Relaxed crystal structures

Rh2ZnB (Cmcm), relaxed in r2SCAN:
{"group": "Cmcm", "cell": {"a": 2.903, "b": 11.489, "c": 5.671}, "sites": [["Rh", "8f", 0, 0.1455, 0.0001], ["Zn", "4c", 0, 0.5019, 0.25], ["B", "4c", 0, 0.2869, 0.25]]}
